Relaxed structures: P63/mmc PdTe(0001) on P2/c InNbO4(010)

5 cells of PdTe(0001) on 3 of InNbO4(010), with [1-100] along [10-1]; the film is strained by +2.9% and −3.4% in the plane and +0.9% along its normal. The learned potential PET-MAD placed the film on the substrate, for up to three pairs of terminations. DFT then relaxed up to 6 Å on each side of the interface, with the rest of the substrate held and the rest of the film rigid, and the same atoms of each slab alone.

The interface (24 In, 24 Nb, 96 O, 25 Pd and 25 Te atoms), relaxed in r2SCAN+rVV10:
194
Lattice="4.9411 5.1455 0 -9.6064 5.1455 0 0 0 50.4" pbc="T T F"
O -3.55 2.284 6.876
O 1.299 2.283 6.876
O -6.017 5.447 6.874
O -1.168 5.447 6.874
O 3.681 5.447 6.874
O -3.458 7.429 6.876
In -4.785 3.867 7.46
In 0.065 3.867 7.46
In -4.693 9.013 7.46
Nb -2.406 1.291 7.967
Nb -7.163 6.437 7.967
Nb -2.314 6.437 7.967
O -1.316 2.829 8.531
O -8.247 4.897 8.532
O -3.398 4.896 8.532
O 1.451 4.896 8.532
O -6.073 7.975 8.531
O -1.224 7.975 8.531
O -3.44 2.29 9.671
O 1.409 2.29 9.671
O -6.12 5.431 9.671
O -1.271 5.431 9.671
O 3.578 5.431 9.671
O -3.348 7.436 9.671
Nb -7.204 3.861 10.161
Nb -2.355 3.861 10.161
Nb 2.494 3.861 10.161
In 0.023 1.287 10.91
In -4.734 6.433 10.91
In 0.115 6.433 10.91
O -1.111 3.071 11.316
O -8.452 4.646 11.316
O -3.603 4.646 11.316
O 1.246 4.646 11.316
O -5.868 8.217 11.316
O -1.019 8.217 11.316
O -3.645 2.065 12.655
O 1.204 2.065 12.655
O -5.915 5.653 12.655
O -1.066 5.653 12.655
O 3.783 5.653 12.655
O -3.553 7.211 12.655
In -4.78 3.859 13.027
In 0.069 3.859 13.027
In -4.688 9.005 13.027
Nb -2.402 1.286 13.834
Nb -7.159 6.432 13.834
Nb -2.31 6.432 13.834
O -1.327 2.887 14.279
O -8.233 4.831 14.279
O -3.384 4.831 14.279
O 1.465 4.831 14.279
O -6.085 8.032 14.279
O -1.235 8.032 14.279
O -3.43 2.259 15.454
O 1.419 2.259 15.454
O -6.131 5.46 15.454
O -1.281 5.46 15.454
O 3.568 5.46 15.454
O -3.338 7.404 15.454
Nb -7.205 3.859 15.899
Nb -2.356 3.859 15.899
Nb 2.494 3.859 15.899
In 0.023 1.286 16.706
In -4.734 6.432 16.706
In 0.115 6.432 16.706
O -1.112 3.08 17.078
O -8.448 4.638 17.078
O -3.599 4.638 17.078
O 1.25 4.638 17.078
O -5.87 8.226 17.078
O -1.02 8.226 17.078
O -3.645 2.065 18.439
O 1.204 2.065 18.439
O -5.915 5.653 18.439
O -1.066 5.653 18.439
O 3.783 5.653 18.439
O -3.553 7.211 18.439
In -4.78 3.859 18.81
In 0.069 3.859 18.81
In -4.688 9.005 18.81
Nb -2.402 1.286 19.617
Nb -7.159 6.432 19.617
Nb -2.31 6.432 19.617
O -1.327 2.887 20.062
O -8.233 4.831 20.062
O -3.384 4.831 20.062
O 1.465 4.831 20.062
O -6.085 8.032 20.062
O -1.235 8.032 20.062
O -3.43 2.259 21.237
O 1.419 2.259 21.237
O -6.131 5.46 21.237
O -1.281 5.46 21.237
O 3.568 5.46 21.237
O -3.338 7.404 21.237
Nb -7.205 3.859 21.682
Nb -2.356 3.859 21.682
Nb 2.494 3.859 21.682
In 0.023 1.286 22.489
In -4.734 6.432 22.489
In 0.115 6.432 22.489
O -1.112 3.08 22.861
O -8.448 4.638 22.861
O -3.599 4.638 22.861
O 1.25 4.638 22.861
O -5.87 8.226 22.861
O -1.02 8.226 22.861
O -3.648 2.068 24.221
O 1.208 2.074 24.199
O -5.914 5.649 24.198
O -1.065 5.645 24.207
O 3.782 5.652 24.218
O -3.55 7.21 24.213
In -4.782 3.862 24.593
In 0.076 3.86 24.601
In -4.683 9.006 24.59
Nb -2.403 1.287 25.387
Nb -7.154 6.438 25.368
Nb -2.304 6.426 25.379
O -1.328 2.877 25.834
O -3.389 4.841 25.842
O 1.485 4.837 25.843
O -8.232 4.851 25.828
O -6.065 8.02 25.837
O -1.246 8.025 25.828
O -3.456 2.278 27.03
O 1.418 2.306 26.972
O -6.101 5.417 26.971
O -1.246 5.429 26.983
O 3.612 5.44 27.029
O -3.362 7.427 27.017
Nb -2.354 3.859 27.492
Nb 2.528 3.865 27.505
Nb -2.261 8.998 27.484
In 0.061 1.335 28.161
In -4.745 6.396 28.158
In 0.105 6.407 28.206
O -1.181 2.953 28.613
O -8.35 4.818 28.616
O 1.357 4.766 28.638
O -5.95 8.041 28.647
O -1.098 8.096 28.621
O -3.464 4.811 28.651
Te -2.576 1.737 31.049
Te 1.26 2.654 31.007
Te -5.459 4.937 31.025
Te -1.435 5.85 31.019
Te -4.37 8.988 31.101
Pd -0.942 3.49 32.304
Pd 2.924 4.509 32.282
Pd -3.778 6.615 32.272
Pd 0.097 7.652 32.302
Pd -7.699 5.564 32.373
Te -3.205 4.163 33.72
Te 0.677 5.199 33.695
Te -6.035 7.255 33.697
Te -2.188 8.296 33.723
Te -0.383 1.058 33.75
Pd -0.981 3.406 35.177
Pd 2.897 4.421 35.174
Pd -7.747 5.461 35.206
Pd -3.811 6.481 35.166
Pd 0.095 7.532 35.169
Te -2.631 1.639 36.6
Te 1.267 2.668 36.6
Te -5.485 4.726 36.6
Te -1.587 5.756 36.6
Te -4.442 8.843 36.6
Pd -0.996 3.373 38.039
Pd 2.902 4.402 38.039
Pd -7.748 5.431 38.039
Pd -3.85 6.46 38.039
Pd 0.048 7.489 38.039
Te -0.396 0.933 39.497
Te -3.251 4.02 39.497
Te 0.647 5.049 39.497
Te -6.105 7.107 39.497
Te -2.207 8.137 39.497
Pd -0.961 3.226 40.846
Pd 2.937 4.255 40.846
Pd -7.713 5.285 40.846
Pd -3.815 6.314 40.846
Pd 0.083 7.343 40.846
Te -2.782 2.157 42.644
Te 1.116 3.186 42.644
Te -5.636 5.245 42.644
Te -1.738 6.274 42.644
Te -4.593 9.361 42.644
Pd -5.07 2.929 43.533
Pd -1.172 3.958 43.533
Pd 2.726 4.987 43.533
Pd -7.924 6.016 43.533
Pd -4.027 7.045 43.533

The strained slab of P63/mmc PdTe(0001) alone (25 Pd and 25 Te atoms), relaxed in r2SCAN+rVV10:
50
Lattice="4.9411 5.1455 0 -9.6064 5.1455 0 0 0 25.6" pbc="T T F"
Te -2.516 1.832 6.574
Te 1.382 2.861 6.575
Te -5.37 4.919 6.574
Te -1.473 5.948 6.575
Te -4.327 9.036 6.574
Pd -0.896 3.593 7.839
Pd 3.002 4.622 7.839
Pd -7.648 5.651 7.839
Pd -3.751 6.68 7.839
Pd 0.147 7.709 7.839
Te -0.311 1.165 9.252
Te -3.165 4.252 9.252
Te 0.733 5.281 9.252
Te -6.019 7.34 9.252
Te -2.122 8.369 9.252
Pd -0.921 3.498 10.707
Pd 2.977 4.527 10.707
Pd -7.673 5.556 10.707
Pd -3.775 6.585 10.707
Pd 0.123 7.614 10.707
Te -2.566 1.754 12.13
Te 1.331 2.783 12.13
Te -5.421 4.841 12.13
Te -1.523 5.87 12.13
Te -4.377 8.957 12.13
Pd -0.931 3.487 13.569
Pd 2.966 4.516 13.569
Pd -7.684 5.546 13.569
Pd -3.786 6.575 13.569
Pd 0.112 7.604 13.569
Te -0.332 1.047 15.027
Te -3.186 4.135 15.027
Te 0.712 5.164 15.027
Te -6.041 7.222 15.027
Te -2.143 8.251 15.027
Pd -0.896 3.341 16.377
Pd 3.002 4.37 16.377
Pd -7.648 5.399 16.377
Pd -3.751 6.428 16.377
Pd 0.147 7.457 16.377
Te -2.717 2.272 18.174
Te 1.18 3.301 18.174
Te -5.572 5.359 18.174
Te -1.674 6.388 18.174
Te -4.528 9.475 18.174
Pd -5.006 3.044 19.063
Pd -1.108 4.073 19.063
Pd 2.79 5.102 19.063
Pd -7.86 6.131 19.063
Pd -3.962 7.16 19.063

The interface (24 In, 24 Nb, 96 O, 25 Pd and 25 Te atoms), relaxed in r2SCAN+rVV10:
194
Lattice="4.9411 5.1455 0 -9.6064 5.1455 0 0 0 50.4" pbc="T T F"
O -3.55 2.284 7.001
O 1.299 2.283 7.001
O -6.017 5.447 6.999
O -1.168 5.447 6.999
O 3.681 5.447 6.999
O -3.458 7.429 7.001
In -4.785 3.867 7.585
In 0.065 3.867 7.585
In -4.693 9.013 7.585
Nb -2.406 1.291 8.092
Nb -7.163 6.437 8.092
Nb -2.314 6.437 8.092
O -1.316 2.829 8.656
O -8.247 4.897 8.657
O -3.398 4.896 8.657
O 1.451 4.896 8.657
O -6.073 7.975 8.656
O -1.224 7.975 8.656
O -3.44 2.29 9.796
O 1.409 2.29 9.796
O -6.12 5.431 9.796
O -1.271 5.431 9.796
O 3.578 5.431 9.796
O -3.348 7.436 9.796
Nb -7.204 3.861 10.286
Nb -2.355 3.861 10.286
Nb 2.494 3.861 10.286
In 0.023 1.287 11.035
In -4.734 6.433 11.035
In 0.115 6.433 11.035
O -1.111 3.071 11.441
O -8.452 4.646 11.441
O -3.603 4.646 11.441
O 1.246 4.646 11.441
O -5.868 8.217 11.441
O -1.019 8.217 11.441
O -3.645 2.065 12.78
O 1.204 2.065 12.78
O -5.915 5.653 12.78
O -1.066 5.653 12.78
O 3.783 5.653 12.78
O -3.553 7.211 12.78
In -4.78 3.859 13.152
In 0.069 3.859 13.152
In -4.688 9.005 13.152
Nb -2.402 1.286 13.959
Nb -7.159 6.432 13.959
Nb -2.31 6.432 13.959
O -1.327 2.887 14.404
O -8.233 4.831 14.404
O -3.384 4.831 14.404
O 1.465 4.831 14.404
O -6.085 8.032 14.404
O -1.235 8.032 14.404
O -3.43 2.259 15.579
O 1.419 2.259 15.579
O -6.131 5.46 15.579
O -1.281 5.46 15.579
O 3.568 5.46 15.579
O -3.338 7.404 15.579
Nb -7.205 3.859 16.024
Nb -2.356 3.859 16.024
Nb 2.494 3.859 16.024
In 0.023 1.286 16.831
In -4.734 6.432 16.831
In 0.115 6.432 16.831
O -1.112 3.08 17.203
O -8.448 4.638 17.203
O -3.599 4.638 17.203
O 1.25 4.638 17.203
O -5.87 8.226 17.203
O -1.02 8.226 17.203
O -3.645 2.065 18.564
O 1.204 2.065 18.564
O -5.915 5.653 18.564
O -1.066 5.653 18.564
O 3.783 5.653 18.564
O -3.553 7.211 18.564
In -4.78 3.859 18.935
In 0.069 3.859 18.935
In -4.688 9.005 18.935
Nb -2.402 1.286 19.742
Nb -7.159 6.432 19.742
Nb -2.31 6.432 19.742
O -1.327 2.887 20.188
O -8.233 4.831 20.188
O -3.384 4.831 20.188
O 1.465 4.831 20.188
O -6.085 8.032 20.188
O -1.235 8.032 20.188
O -3.43 2.259 21.362
O 1.419 2.259 21.362
O -6.131 5.46 21.362
O -1.281 5.46 21.362
O 3.568 5.46 21.362
O -3.338 7.404 21.362
Nb -7.205 3.859 21.807
Nb -2.356 3.859 21.807
Nb 2.494 3.859 21.807
In 0.023 1.286 22.614
In -4.734 6.432 22.614
In 0.115 6.432 22.614
O -1.112 3.08 22.986
O -8.448 4.638 22.986
O -3.599 4.638 22.986
O 1.25 4.638 22.986
O -5.87 8.226 22.986
O -1.02 8.226 22.986
O -3.645 2.061 24.339
O 1.206 2.07 24.334
O -5.924 5.645 24.344
O -1.071 5.648 24.34
O -3.557 7.209 24.333
O 3.784 5.646 24.35
In -4.787 3.853 24.71
In 0.061 3.854 24.712
In -4.694 8.995 24.724
Nb -7.168 6.43 25.516
Nb -2.317 6.425 25.517
Nb 2.532 6.423 25.522
O 1.472 4.814 25.948
O -1.259 8.034 25.947
O -1.335 2.873 25.953
O -8.251 4.843 25.97
O -3.403 4.835 25.955
O -6.091 8.013 25.973
O 1.376 2.249 27.137
O -3.478 2.251 27.125
O -1.279 5.45 27.138
O -3.39 7.418 27.117
O -6.119 5.445 27.16
O 3.571 5.444 27.178
Nb -2.376 3.843 27.577
Nb 2.45 3.856 27.601
Nb -2.265 8.991 27.588
In 0.032 1.256 28.383
In -4.747 6.449 28.356
In 0.1 6.414 28.383
O 1.266 4.675 28.731
O -1.147 8.101 28.736
O -1.239 2.994 28.76
O -8.377 4.71 28.816
O -3.52 4.692 28.775
O -6.005 8.083 28.807
Pd -3.554 5.748 30.684
Pd -0.488 2.484 30.752
Pd -7.397 4.472 30.796
Pd 3.203 3.543 30.873
Pd 0.38 6.694 31.035
Te 2.71 5.877 31.846
Te -5.099 3.908 31.866
Te -1.201 4.814 31.905
Te -7.966 6.765 31.901
Te -4.115 7.863 31.942
Pd -0.511 1.944 33.532
Pd -7.224 3.973 33.537
Pd -3.41 5.195 33.502
Pd 0.551 6.021 33.649
Pd -6.26 8.091 33.56
Te -2.804 2.732 34.925
Te 1.114 3.69 34.948
Te -1.747 6.834 34.932
Te -5.645 5.795 34.987
Te -4.611 9.931 34.964
Pd -0.53 1.987 36.379
Pd -7.282 4.046 36.379
Pd -3.385 5.075 36.379
Pd 0.513 6.104 36.379
Pd -6.239 8.162 36.379
Te -5.019 3.343 37.819
Te -1.121 4.372 37.819
Te 2.777 5.401 37.819
Te -7.873 6.43 37.819
Te -3.975 7.459 37.819
Pd -0.539 1.998 39.251
Pd -7.291 4.056 39.251
Pd -3.393 5.085 39.251
Pd 0.505 6.115 39.251
Pd -6.247 8.173 39.251
Te -2.799 2.693 40.715
Te 1.098 3.722 40.715
Te -5.654 5.78 40.715
Te -1.756 6.809 40.715
Te -4.61 9.896 40.715
Pd -0.535 1.979 42.142
Pd -7.287 4.037 42.142
Pd -3.39 5.066 42.142
Pd 0.508 6.095 42.142
Pd -6.244 8.153 42.142
Te -5.015 3.306 43.413
Te -1.117 4.335 43.413
Te 2.781 5.364 43.413
Te -7.869 6.393 43.413
Te -3.972 7.422 43.413

The strained slab of P63/mmc PdTe(0001) alone (25 Pd and 25 Te atoms), relaxed in r2SCAN+rVV10:
50
Lattice="4.9411 5.1455 0 -9.6064 5.1455 0 0 0 25.6" pbc="T T F"
Te -2.751 2.274 6.712
Te 1.155 3.305 6.72
Te -5.598 5.358 6.71
Te -1.701 6.385 6.717
Te -4.555 9.476 6.731
Pd -5.051 3.036 7.746
Pd -1.15 4.059 7.746
Pd -7.894 6.125 7.746
Pd -4.002 7.145 7.747
Pd 2.748 5.1 7.75
Pd -0.583 1.738 9.053
Pd -3.445 4.82 9.052
Pd 0.447 5.856 9.051
Pd -6.295 7.918 9.052
Pd -2.407 8.942 9.051
Te -2.865 2.525 10.377
Te 1.032 3.559 10.38
Te -5.72 5.614 10.375
Te -1.824 6.645 10.379
Te -4.677 9.733 10.385
Pd -0.61 1.91 11.865
Pd -7.362 3.968 11.865
Pd -3.465 4.997 11.865
Pd 0.433 6.026 11.865
Pd -6.319 8.084 11.865
Te -5.099 3.265 13.305
Te -1.201 4.294 13.305
Te 2.697 5.323 13.305
Te -7.953 6.353 13.305
Te -4.055 7.382 13.305
Pd -0.619 1.921 14.737
Pd -7.371 3.979 14.737
Pd -3.473 5.008 14.737
Pd 0.425 6.037 14.737
Pd -6.327 8.095 14.737
Te -2.879 2.615 16.201
Te 1.019 3.644 16.201
Te -5.733 5.702 16.201
Te -1.836 6.731 16.201
Te -4.69 9.819 16.201
Pd -0.615 1.901 17.628
Pd -7.367 3.96 17.628
Pd -3.469 4.989 17.628
Pd 0.428 6.018 17.628
Pd -6.324 8.076 17.628
Te -5.095 3.228 18.899
Te -1.197 4.257 18.899
Te 2.701 5.286 18.899
Te -7.949 6.315 18.899
Te -4.051 7.344 18.899
